K2Li2HfTiN4 (I-42m)

K2Li2HfTiN4 was modelled from KLiTiN2 (P-4m2; itself a randomly generated crystal) by replacing 50% of the Ti by Hf in an ordered pattern.

Method
The geometry is from PBE (Quantum ESPRESSO, 45 Ry cutoff) under symmetry constraints. Single-point runs followed with G0W0@PBEsol (VASP). Values from the machine-learned potential PET-OMat-S follow a separate relaxation.

Computing times, on virtual CPUs of a shared server
Method | k-points | One run
PBE (Quantum ESPRESSO) | 5×5×5 | 3.2 min on 2 CPUs
mBJ (VASP) | 5×5×5 | not given
HSEsol (VASP) | 3×3×3 | not given
G0W0@PBEsol (VASP) | 2×2×2 | not given
PET-OMat-S | n/a | under 1 s on 1 CPU
One run is the wall time to compute the 10-atom cell from scratch, at fixed geometry with those k-points, plus any analysis of its bands, orbitals and charges, which differs between methods.

The G0W0@PBEsol gap is rough, as its k-mesh is coarse.

Structure
The crystal is tetragonal (I-42m). Its primitive cell in JSON:
{"lattice_angstrom": [[-3.6648, 3.6648, 0.0], [-3.6648, -3.6648, 0.0], [3.6648, 0.0, 6.1576]], "species": ["Li", "Li", "N", "N", "N", "N", "K", "K", "Hf", "Ti"], "fractional": [[0.25, 0.25, 0.5], [0.75, 0.75, 0.5], [0.9195, 0.9377, 0.3572], [0.4377, 0.4195, 0.3572], [0.5805, 0.0805, 0.6428], [0.0623, 0.5623, 0.6428], [0.0, 0.0, 0.0], [0.5, 0.5, 0.0], [0.25, 0.75, 0.5], [0.75, 0.25, 0.5]]}

Properties
Band gap (eV): PBE gives 2.00, G0W0@PBEsol gives 2.76
Formation energy (eV/atom): PBE gives −0.885, PET-OMat-S gives −0.924
Volume per atom (Å³): PBE gives 16.54, PET-OMat-S gives 16.53
Bulk modulus (GPa): PET-OMat-S gives 61

In PBE the gap is indirect; the valence edge is mainly N p.

Stability
At 0 K, PBE finds no imaginary vibration at the zone centre. Its PBE energy of mixing from KLiTiN2 and KLiHfN2 in the P-4m2 structure is +7 meV/atom.